Relaxed structures: amorphous Hf54Ta30Nb16 oxide

A learned potential made each cell by melting and quenching, and DFT then relaxed it at 0 K.

A cell of the glass, with its volume free (Hf17Nb5O69Ta9), relaxed in r2SCAN+rVV10:
100
Lattice="10.6878 0 0 0 10.6878 0 0 0 10.6878" pbc="T T T"
O 9.912 6.721 0.04
O 5.53 10.387 0.064
O 6.713 2.082 0.215
O 4.149 8.324 0.155
O 7.349 5.088 0.354
Nb 1.073 7.029 0.358
O 3.757 1.679 0.582
Hf 3.049 3.558 0.609
O 1.162 2.339 0.676
O 6.856 7.758 0.692
O 1.501 10.283 0.752
Ta 10.432 3.643 0.95
O 1.103 5.02 0.962
Hf 8.463 6.338 1.504
O 4.915 3.656 1.553
Hf 5.482 1.544 1.801
O 2.437 7.388 1.839
Hf 7.677 9.579 1.878
Hf 0.582 0.633 2.061
Ta 4.337 8.041 2.116
O 4.012 10.164 2.054
O 9.816 2.238 2.246
O 9.315 4.613 2.247
O 4.761 6.247 2.293
O 0.087 7.087 2.346
O 9.628 10.08 2.316
O 7.069 0.578 2.375
O 6.93 3.138 2.638
O 2.624 4.179 2.592
O 8.485 7.959 2.84
O 2.231 1.52 2.978
O 6.073 8.489 3.026
Hf 1.625 5.93 3.187
O 7.286 5.872 3.208
Hf 5.561 4.698 3.34
O 1.219 9.944 3.437
Ta 8.506 3.015 3.634
Hf 10.291 8.647 3.707
O 4.992 1.235 3.832
O 3.635 8.538 3.907
Hf 3.149 10.6 3.936
Hf 2.254 3.047 4.301
O 0.766 4.587 4.358
Ta 7.174 7.54 4.444
O 8.678 1.444 4.547
O 4.234 3.636 4.618
O 3.076 6.144 4.586
O 7.505 9.663 4.736
O 0.923 7.399 4.826
O 0.467 2.208 4.927
O 6.636 3.431 4.937
O 5.739 6.243 4.976
O 8.99 7.343 5.149
O 8.902 4.034 5.325
O 3.085 1.44 5.414
Nb 2.815 7.757 5.526
Ta 5.082 2.094 5.563
O 10.297 9.547 5.576
O 2.491 9.701 5.754
Hf 10.148 0.834 5.942
O 4.982 10.622 6.134
Hf 0.09 4.082 6.214
O 6.648 8.1 6.339
Ta 6.808 10.134 6.398
O 6.726 1.62 6.522
O 2.122 3.735 6.554
Hf 10.425 7.596 6.652
Ta 7.422 3.751 6.761
O 4.163 7.842 6.801
O 5.409 4.13 6.977
Hf 5.601 6.331 7.008
O 7.504 5.556 7.139
O 8.585 0.138 7.179
O 10.441 5.724 7.171
Hf 2.995 0.283 7.31
O 0.999 0.758 7.275
O 1.756 7.626 7.332
O 9.983 2.592 7.359
O 4.14 2.067 7.462
O 3.667 5.74 7.752
Ta 3.473 3.849 7.941
O 9.72 8.514 8.317
O 6.866 9.601 8.372
O 7.311 3.334 8.638
O 3.699 9.512 8.69
Ta 3.166 7.532 8.767
O 5.324 7.269 8.924
Nb 8.896 10.023 8.919
Hf 0.614 1.964 8.986
O 2.383 0.901 9.199
O 2.112 3.514 9.244
O 10.073 0.542 9.669
O 4.541 3.97 9.713
O 1.596 8.332 9.812
O 9.891 3.381 9.938
O 2.58 6.157 10.026
Nb 6.052 8.773 9.987
Nb 6.412 3.709 10.236
O 8.03 9.651 10.549
Hf 3.275 10.446 10.645

A cell of the glass, with its volume free (Hf16Nb5O67Ta9), relaxed in r2SCAN+rVV10:
97
Lattice="10.73 0 0 0 10.73 0 0 0 10.73" pbc="T T T"
Hf 4.597 7.535 0.009
Hf 8.218 5.297 0.077
O 0.548 8.401 0.077
O 3.584 9.443 0.066
O 4.433 5.467 0.408
O 0.586 5.834 0.415
Ta 10.437 9.991 0.377
O 9.392 3.656 0.495
O 6.474 6.598 0.826
O 10.287 1.295 0.944
O 2.752 7.352 1.027
Hf 2.495 5.305 1.078
O 8.998 6.857 1.112
Hf 7.616 8.414 1.247
O 1.433 10.454 1.416
Hf 6.165 1.318 1.745
Hf 1.475 1.753 1.665
O 3.83 0.729 1.799
O 2.646 3.398 1.833
O 7.534 4.527 1.83
Hf 0.147 7.305 1.814
O 5.38 3.193 1.944
O 9.61 9.178 1.934
Ta 5.589 5.04 1.992
Nb 3.077 9.212 2.02
O 4.746 8.464 2.097
O 6.978 10.162 2.089
O 7.942 1.965 2.195
O 0.228 3.144 2.5
Ta 9.09 3.378 2.634
O 3.836 5.336 2.877
O 1.216 5.617 2.946
O 1.559 8.329 3.012
O 7.21 7.956 3.203
O 5.807 0.801 3.717
Hf 2.433 4.06 3.73
O 1.984 1.908 3.839
O 9.096 4.977 3.758
O 6.194 5.562 3.813
O 10.049 7.232 3.839
O 3.08 10.016 3.921
Hf 3.911 1.165 4.107
Nb 6.873 9.734 4.079
O 9.409 2.463 4.444
Hf 8.006 6.616 4.478
O 4.118 3.299 4.693
O 6.821 3.209 4.893
Nb 0.101 5.813 4.887
Hf 1.585 8.883 4.936
O 0.414 10.632 4.872
O 8.046 0.265 4.969
O 0.88 4.02 5.128
O 5.487 9.312 5.161
O 8.245 8.623 5.268
Hf 0.45 1.909 5.387
Ta 5.474 4.606 5.452
O 1.62 6.767 5.472
Ta 7.963 2.121 5.911
O 4.048 0.76 6.01
O 4.039 5.747 5.989
O 6.876 6.052 6.057
Ta 9.503 9.908 6.085
O 9.47 5.96 6.167
O 0.124 8.676 6.333
O 3.082 8.579 6.442
O 9.719 1.131 6.609
Ta 4.414 9.899 6.883
O 1.697 2.078 7.02
O 8.575 3.472 7.078
O 6.676 1.455 7.165
O 5.915 4.085 7.238
Nb 2.902 6.641 7.33
O 2.269 4.71 7.645
Hf 7.836 5.242 7.655
O 6.031 9.445 7.741
O 8.763 9.692 7.78
O 1.303 6.961 8.237
Nb 2.334 2.971 8.54
O 3.659 10.505 8.456
O 4.053 7.103 8.728
O 7.507 7.081 8.661
O 4.135 2.433 8.757
Hf 6.248 2.582 8.762
O 0.244 3.251 8.916
Ta 7.433 8.888 8.861
O 9.371 5.451 9.075
Hf 0.619 5.368 9.207
O 10.452 0.35 9.443
O 6.976 4.401 9.449
O 8.062 1.894 9.487
Ta 9.821 2.085 9.921
O 2.268 4.384 10.026
Hf 3.789 0.627 10.262
O 2.113 1.768 10.324
O 6.2 8.824 10.407
O 8.607 9.381 10.376
O 5.693 1.295 10.45

A cell of the glass, with its volume free (Hf17Nb5O69Ta9), relaxed in r2SCAN+rVV10:
100
Lattice="10.8243 0 0 0 10.8243 0 0 0 10.8243" pbc="T T T"
O 10.68 2.247 0.082
O 4.105 4.362 0.236
Hf 10.46 6.482 0.161
O 8.45 9.353 0.2
Nb 5.23 10.768 0.173
Hf 5.039 6.116 0.503
Ta 3.314 2.748 0.566
O 8.125 2.748 0.649
O 6.852 7.387 0.729
O 0.031 8.455 0.798
O 3.81 10.026 1.108
O 1.996 0.981 1.274
O 8.904 5.881 1.282
O 6.567 0.209 1.353
O 1.887 3.437 1.842
O 6.511 5.166 1.815
Ta 0.251 1.924 1.862
O 9.858 0.496 2.144
Hf 8.267 4.046 2.066
O 2.105 8.732 2.067
Hf 8.251 10.06 2.092
O 0.595 6.262 2.19
O 4.506 7.012 2.162
O 4.308 2.377 2.269
O 10.314 3.549 2.531
Ta 7.491 6.902 2.57
Ta 2.435 10.585 2.701
O 9.077 8.235 2.826
O 6.665 8.736 2.84
Hf 0.297 8.168 2.971
Nb 1.279 4.759 3.11
O 1.323 1.301 3.597
O 2.932 5.461 3.647
O 3.943 0.169 3.724
O 8.445 5.559 3.673
O 7.626 0.108 3.793
O 7.852 2.994 3.796
O 0.999 9.843 3.84
Ta 4.388 6.755 4.026
Ta 4.505 2.228 4.145
O 6.267 6.396 4.147
Hf 5.864 9.892 4.32
O 4.231 8.52 4.48
O 5.303 3.842 4.74
O 0.752 4.422 4.797
O 0.726 7.401 4.807
O 5.736 1.125 5.094
Hf 8.391 1.428 5.125
Hf 7.316 4.552 5.087
O 3.039 2.607 5.215
Hf 0.708 0.421 5.445
O 9.713 10.451 5.43
O 10.29 2.127 5.578
O 6.821 8.916 5.627
O 4.33 6.003 5.894
O 9.088 4.669 6.221
O 1.99 9.743 6.207
O 7.329 2.776 6.315
O 9.324 7.439 6.337
Hf 3.692 4.136 6.494
Hf 0.034 3.84 6.622
Nb 0.497 7.709 6.64
O 7.617 0.369 6.687
Hf 8.459 9.275 6.684
O 6.74 5.393 6.88
O 4.766 8.265 7.192
O 4.68 0.159 7.297
Ta 6.159 1.551 7.337
O 1.344 1.087 7.361
O 4.856 2.916 7.448
O 1.923 4.303 7.374
O 2.235 7.446 7.415
Ta 3.45 9.566 7.419
O 0.081 5.962 7.602
Ta 5.401 6.559 7.598
O 10.584 9.192 7.623
Hf 8.687 5.962 7.786
O 7.231 7.522 7.887
O 4.019 5.403 8.29
O 10.473 2.855 8.359
O 8.259 9.522 8.657
Hf 2.017 5.937 8.873
O 7.003 1.72 8.984
Nb 0.785 1.381 9.107
O 8.528 4.483 9.098
O 3.228 9.564 9.236
O 9.744 0.644 9.268
O 5.784 6.732 9.531
Hf 8.76 2.557 9.629
O 9.118 7.22 9.577
O 0.893 7.656 9.581
Hf 10.09 9.429 9.664
Nb 7.27 8.206 9.788
O 5.877 9.524 9.768
O 2.205 2.453 9.863
O 1.032 10.43 10.017
O 0.841 5.133 10.268
O 4.588 1.594 10.48
O 3.213 6.962 10.501
Hf 2.184 8.697 10.788

A cell of the glass, with its volume free (Hf16Nb5O67Ta9), relaxed in r2SCAN+rVV10:
97
Lattice="10.5435 0 0 0 10.5435 0 0 0 10.5435" pbc="T T T"
O 0.601 4.485 0
O 10.469 6.958 0.107
O 8.301 8.258 0.25
Ta 1.367 8.646 0.228
O 2.948 9.586 0.234
O 5.268 0.088 0.334
O 5.657 5.111 0.422
O 6.812 2.577 0.466
O 7.98 5.654 0.456
O 2.158 6.917 0.634
Hf 4.872 1.94 1.089
Hf 4.009 6.217 1.146
O 9.076 3.666 1.239
Nb 9.788 5.758 1.349
O 10.492 1.553 1.37
Hf 9.302 10.267 1.513
Ta 7.153 4.144 1.571
O 6.24 7.59 1.683
Hf 4.661 9.15 1.988
O 0.576 9.256 1.955
O 3.188 2.054 2.215
O 5.632 3.256 2.464
O 3.432 4.866 2.534
O 0.335 4.563 2.572
O 3.696 7.551 2.577
O 8.926 6.604 2.68
O 5.13 0.663 2.798
O 8.526 1.179 2.771
O 8.155 9.253 2.799
O 6.452 5.539 2.998
Hf 10.001 2.679 3.051
O 2.992 9.896 3.081
O 8.215 3.759 3.496
O 0.902 7.116 3.505
Hf 7.252 7.49 3.615
O 5.846 9.012 3.647
Hf 6.954 0.218 3.748
Hf 1.815 5.408 3.713
Ta 3.339 1.102 3.826
O 1.268 1.493 3.77
Hf 5.015 4.47 3.947
Hf 1.356 8.943 3.971
O 10.245 10.159 4.596
O 6.678 2.011 4.67
O 1.44 3.761 4.756
O 4.023 2.825 4.873
O 3.588 5.56 4.955
O 9.644 2.308 5.146
O 5.972 6.997 5.26
O 8.724 7.736 5.273
O 4.721 0.519 5.404
Nb 7.966 3.531 5.443
O 2.914 8.094 5.394
O 2.213 10.507 5.393
O 7.609 10.128 5.504
Ta 0.688 1.275 5.64
O 6.188 4.214 5.641
O 8.978 5.047 5.902
O 1.252 5.824 5.97
O 0.541 8.302 6.032
Ta 4.367 7.106 6.128
Nb 9.196 9.461 6.139
Ta 5.514 1.949 6.292
Hf 2.618 4.165 6.35
Nb 10.138 6.525 6.48
O 1.925 2.187 6.741
O 7.465 2.313 6.895
O 0.273 0.029 7.054
Hf 2.16 9.19 7.095
O 4.052 5.649 7.343
O 4.287 3.162 7.385
O 4.187 8.438 7.532
O 9.23 8.183 7.741
O 8.39 0.092 7.866
O 5.653 0.883 8.069
O 1.944 4.148 8.247
O 10.349 5.902 8.155
O 3.073 0.102 8.284
Hf 2.852 2.102 8.62
O 6.5 3.572 8.762
O 6.203 6.226 8.765
O 1.669 8.008 8.778
Ta 5.062 4.702 8.894
Hf 7.4 1.764 8.975
O 9.211 2.669 9.031
O 6.674 8.824 9.071
Nb 8.66 9.326 9.174
Hf 4.722 9.651 9.184
Hf 1.501 5.87 9.359
O 1.295 1.761 9.711
O 3.466 5.422 9.842
O 4.133 2.839 9.982
O 10.386 9.682 10.08
O 8.187 0.372 10.421
Ta 10.436 2.743 10.384
Ta 6.71 7.231 10.384
O 4.773 7.916 10.448

A cell of the glass, with its volume free (Hf17Nb4O69Ta10), relaxed in r2SCAN+rVV10:
100
Lattice="10.8667 0 0 0 10.8667 0 0 0 10.8667" pbc="T T T"
Ta 1.424 1.27 0.091
O 9.068 7.232 0.09
O 6.094 4.803 0.192
Hf 4.431 8.816 0.2
Ta 4.732 3.307 0.282
Hf 9.574 3.168 0.429
O 3.347 5.005 0.64
Hf 9.74 9.291 0.625
O 8.078 10.475 0.554
O 2.963 2.559 0.696
O 0.387 8.008 0.678
O 6.602 7.312 1.051
O 5.672 10.09 1.243
O 9.217 4.989 1.374
Hf 5.031 6.042 1.531
O 1.973 0.164 1.649
O 0.602 2.481 1.556
Ta 1.795 4.132 1.602
O 8.56 2.374 2.047
O 4.158 7.878 1.968
O 0.612 5.525 2.087
O 5.025 3.884 2.155
O 8.726 8.542 2.241
O 10.115 10.817 2.249
Nb 6.995 9.057 2.323
Nb 9.591 5.444 3.199
Nb 1.091 0.318 3.323
Ta 8.864 1.052 3.281
O 2.531 3.965 3.308
O 7.467 10.65 3.33
O 7.733 5.758 3.527
O 2.167 7.376 3.506
O 4.772 5.969 3.617
O 6.305 8.045 3.711
O 10.235 7.056 3.877
O 4.983 2.065 3.975
Hf 3.989 8 4.037
O 4.306 9.998 3.987
O 10.626 1.502 4.163
Hf 4.346 3.917 4.15
O 2.396 1.195 4.276
O 9.899 4.096 4.348
O 0.744 9.632 4.259
Ta 0.891 7.697 4.825
Ta 6.576 6.395 4.915
Nb 4.255 0.69 4.988
O 8.383 1.59 5.129
O 5.888 4.679 5.504
O 2.634 8.664 5.64
O 1.607 6.178 5.731
O 5.118 7.481 5.731
Hf 10.195 2.616 5.924
O 5.719 0.503 6.08
O 1.015 3.675 6.194
O 3.858 3.211 6.272
O 7.677 6.863 6.298
O 10.508 7.541 6.501
O 3.074 0.524 6.691
Hf 7.579 0.52 6.78
O 7.203 9.284 6.879
O 9.426 10.285 6.944
O 0.582 1.409 7.066
O 9.594 4.326 7.189
Hf 0.474 5.528 7.205
Ta 2.79 9.515 7.265
Hf 2.221 2.564 7.398
O 6.772 2.652 7.487
Hf 5.356 4.142 7.457
Hf 8.969 8.364 7.536
O 9.134 1.876 7.613
Hf 5.861 7.948 7.619
O 4.553 9.393 7.694
O 4.757 6.071 7.829
O 1.094 9.882 8.065
O 2.49 7.671 8.241
O 1.953 4.585 8.29
Hf 10.417 0.313 8.501
Ta 8.276 3.503 8.461
O 6.97 4.909 8.532
O 7.569 0.31 8.797
O 7.486 7.494 8.814
O 10.723 6.654 8.922
O 2.187 1.577 9.261
O 4.315 3.842 9.273
Hf 3.252 5.867 9.261
O 9.764 9.187 9.285
Hf 1.204 8.512 9.679
O 5.854 9.415 9.712
O 9.104 4.814 9.876
O 10.565 1.83 10.067
O 8.062 2.561 10.105
O 2.855 9.525 10.208
Hf 7.478 6.18 10.295
Ta 6.643 0.118 10.368
O 1.766 6.588 10.418
O 4.631 6.959 10.352
O 0.435 10.471 10.515
O 5.526 1.664 10.748
O 0.537 4.29 10.78
Ta 10.707 6.128 10.826

A cell of the glass, with its volume free (Hf16Nb5O67Ta9), relaxed in r2SCAN+rVV10:
97
Lattice="10.8108 0 0 0 10.8108 0 0 0 10.8108" pbc="T T T"
Hf 4.412 0.859 0.223
Ta 1.479 6.688 0.206
O 9.332 4.44 0.391
Hf 7.581 10.803 0.356
O 1.013 4.789 0.502
O 6.204 1.714 0.693
O 0.154 10.216 0.678
O 0.573 2.243 0.982
O 7.538 6.891 1.018
O 2.156 8.515 0.962
O 6.641 4.583 1.208
O 10.609 7.562 1.291
O 8.521 9.311 1.392
Nb 2.537 2.859 1.518
O 4.616 9.984 1.881
Ta 10.269 4.125 1.993
O 3.32 1.255 2.08
O 2.243 6.407 2.066
O 5.005 6.868 2.203
Nb 0.48 9.105 2.207
O 7.634 0.657 2.337
Hf 6.981 2.799 2.297
O 3.743 4.034 2.31
Hf 3.501 8.135 2.489
O 8.966 2.929 2.56
Hf 6.726 6.303 2.818
O 1.21 3.78 2.875
O 9.804 5.579 3.12
O 10.188 10.356 3.173
Ta 8.341 9.982 3.298
O 5.424 1.915 3.427
O 1.976 9.408 3.375
O 7.671 8.181 3.537
Ta 4.739 0.057 3.564
O 6.599 4.424 3.622
Hf 2.617 5.134 3.581
O 0.066 7.886 3.903
O 4.545 8.893 4.222
O 2.788 7.175 4.311
O 6.456 10.502 4.44
O 3.302 0.373 4.758
O 4.278 5.302 4.84
O 6.137 6.865 4.811
O 3.293 3.126 4.884
O 7.358 2.407 5.022
Hf 5.44 3.49 4.952
Ta 10.252 6.277 5.002
O 1.206 5.218 5.109
Nb 1.41 8.713 5.346
O 8.615 9.986 5.257
Nb 4.368 7.178 5.515
O 9.497 4.64 5.567
Hf 7.283 8.35 5.661
O 8.758 7.14 5.874
O 0.63 10.255 6.009
Hf 7.396 0.71 6.108
Ta 3.228 1.663 6.135
O 5.181 1.618 6.253
O 0.519 7.367 6.281
O 1.39 2.495 6.394
O 2.951 8.545 6.475
O 9.277 1.586 6.578
Hf 8.295 3.521 6.617
O 6.302 4.133 6.668
Hf 2.182 4.469 6.726
O 3.468 6.066 7.036
O 5.53 7.769 7.073
Hf 0.245 1.088 7.225
O 6.938 9.826 7.204
O 3.713 3.248 7.447
O 2.497 0.475 7.505
O 7.149 1.936 7.816
Nb 5.503 2.798 8.211
O 1.127 4.906 8.203
O 8.977 4.084 8.34
Hf 3.624 7.215 8.635
Hf 6.194 8.954 8.84
O 4.104 9.251 8.802
O 0.357 10.564 8.835
Ta 2.286 9.949 8.881
O 0.26 2.321 9.009
O 4.797 1.363 9.071
O 1.831 8.1 9.147
O 5.91 4.216 9.412
Hf 10.476 4.461 9.481
O 8.046 6.329 9.453
O 5.48 7.126 9.708
O 8.047 9.146 9.727
O 10.623 6.573 9.895
O 3.061 6.117 10.166
O 2.502 0.147 10.39
O 9.013 1.146 10.449
Ta 6.618 5.684 10.403
O 5.829 10.225 10.363
Ta 0.043 1.011 10.464
O 3.351 2.691 10.714
Hf 9.021 7.679 10.751
